Relaxed crystal structures

LaRh2Sn2 (P4/nmm), relaxed in r2SCAN:
{"group": "P4/nmm", "origin": 2, "cell": {"a": 4.512, "c": 10.724}, "sites": [["La", "2c", 0.25, 0.25, 0.2497], ["Rh", "2a", 0.75, 0.25, 0], ["Sn", "2c", 0.25, 0.25, 0.8727], ["Sn", "2b", 0.75, 0.25, 0.5], ["Rh", "2c", 0.25, 0.25, 0.6313]]}

BaRhSn (P213), relaxed in r2SCAN:
{"group": "P2_13", "cell": {"a": 7.113}, "sites": [["Ba", "4a", 0.1637, 0.1637, 0.1637], ["Rh", "4a", 0.417, 0.417, 0.417], ["Sn", "4a", 0.8449, 0.8449, 0.8449]]}

LaRhSn2 (Cmcm), relaxed in r2SCAN:
{"group": "Cmcm", "cell": {"a": 4.588, "b": 18.796, "c": 4.623}, "sites": [["La", "4c", 0, 0.1117, 0.25], ["Rh", "4c", 0, 0.3201, 0.25], ["Sn", "4c", 0, 0.4556, 0.25], ["Sn", "4c", 0, 0.7492, 0.25]]}

YRhSn2 (Cmcm), relaxed in r2SCAN:
{"group": "Cmcm", "cell": {"a": 4.345, "b": 19.389, "c": 4.446}, "sites": [["Y", "4c", 0, 0.1157, 0.25], ["Rh", "4c", 0, 0.326, 0.25], ["Sn", "4c", 0, 0.4562, 0.25], ["Sn", "4c", 0, 0.7483, 0.25]]}

La2RhSn4 (P-1), relaxed in r2SCAN:
{"group": "P-1", "cell": {"a": 6.383, "b": 6.538, "c": 9.319, "alpha": 79.78, "beta": 80.28, "gamma": 89.36}, "sites": [["La", "2i", 0.0689, 0.8206, 0.2138], ["La", "2i", 0.575, 0.3217, 0.2073], ["Rh", "2i", 0.9689, 0.7162, 0.6299], ["Sn", "2i", 0.8917, 0.6563, 0.9158], ["Sn", "2i", 0.4118, 0.1509, 0.8801], ["Sn", "2i", 0.2693, -0.0051, 0.4951], ["Sn", "2i", 0.2676, 0.4908, 0.5048]]}

SrRhSn2 (Cmcm), relaxed in r2SCAN:
{"group": "Cmcm", "cell": {"a": 4.724, "b": 18.904, "c": 4.616}, "sites": [["Sr", "4c", 0, 0.1089, 0.25], ["Rh", "4c", 0, 0.3181, 0.25], ["Sn", "4c", 0, 0.4542, 0.25], ["Sn", "4c", 0, 0.7512, 0.25]]}

La2Rh2PbSn3 (Amm2), relaxed in r2SCAN:
{"group": "Amm2", "cell": {"a": 4.663, "b": 4.622, "c": 18.865}, "sites": [["La", "2a", 0, 0, 0.111], ["La", "2b", 0.5, 0, 0.8885], ["Rh", "2a", 0, 0, 0.3213], ["Rh", "2b", 0.5, 0, 0.6778], ["Sn", "2a", 0, 0, 0.4558], ["Sn", "2b", 0.5, 0, 0.5433], ["Sn", "2a", 0, 0, 0.7486], ["Pb", "2b", 0.5, 0, 0.2505]]}

LaRhAgSn2 (P4/nmm), relaxed in r2SCAN:
{"group": "P4/nmm", "origin": 2, "cell": {"a": 4.594, "c": 10.979}, "sites": [["La", "2c", 0.25, 0.25, 0.2564], ["Ag", "2a", 0.75, 0.25, 0], ["Sn", "2c", 0.25, 0.25, 0.8528], ["Sn", "2b", 0.75, 0.25, 0.5], ["Rh", "2c", 0.25, 0.25, 0.6188]]}

KRhSn (P213), relaxed in r2SCAN:
{"group": "P2_13", "cell": {"a": 7.069}, "sites": [["K", "4a", 0.1484, 0.1484, 0.1484], ["Rh", "4a", 0.4102, 0.4102, 0.4102], ["Sn", "4a", 0.8517, 0.8517, 0.8517]]}

La2Rh3Sn5 (Ibam), relaxed in r2SCAN:
{"group": "Ibam", "cell": {"a": 10.925, "b": 12.91, "c": 6.456}, "sites": [["La", "8j", 0.2705, 0.3579, 0], ["Rh", "8j", 0.1075, 0.1399, 0], ["Rh", "4b", 0.5, 0, 0.25], ["Sn", "4a", 0, 0, 0.25], ["Sn", "8g", 0, 0.275, 0.25], ["Sn", "8j", 0.3358, 0.089, 0]]}

Y2Rh3Sn5 (Ibam), relaxed in r2SCAN:
{"group": "Ibam", "cell": {"a": 10.78, "b": 12.73, "c": 6.312}, "sites": [["Y", "8j", 0.2748, 0.3486, 0], ["Rh", "8j", 0.1039, 0.144, 0], ["Rh", "4b", 0.5, 0, 0.25], ["Sn", "4a", 0, 0, 0.25], ["Sn", "8g", 0, 0.2827, 0.25], ["Sn", "8j", 0.3267, 0.0813, 0]]}

La2Rh2Sn3Ge (Amm2), relaxed in r2SCAN:
{"group": "Amm2", "cell": {"a": 4.539, "b": 4.536, "c": 18.474}, "sites": [["La", "2a", 0, 0, 0.107], ["La", "2b", 0.5, 0, 0.8935], ["Rh", "2a", 0, 0, 0.3239], ["Rh", "2b", 0.5, 0, 0.6742], ["Sn", "2a", 0, 0, 0.4626], ["Ge", "2b", 0.5, 0, 0.5458], ["Sn", "2a", 0, 0, 0.7494], ["Sn", "2b", 0.5, 0, 0.25]]}

LaGdRh2Sn4 (Amm2), relaxed in r2SCAN:
{"group": "Amm2", "cell": {"a": 4.578, "b": 4.514, "c": 18.821}, "sites": [["La", "2a", 0, 0, 0.1115], ["Gd", "2b", 0.5, 0, 0.8858], ["Rh", "2a", 0, 0, 0.3217], ["Rh", "2b", 0.5, 0, 0.6786], ["Sn", "2a", 0, 0, 0.4552], ["Sn", "2b", 0.5, 0, 0.543], ["Sn", "2a", 0, 0, 0.7499], ["Sn", "2b", 0.5, 0, 0.2521]]}
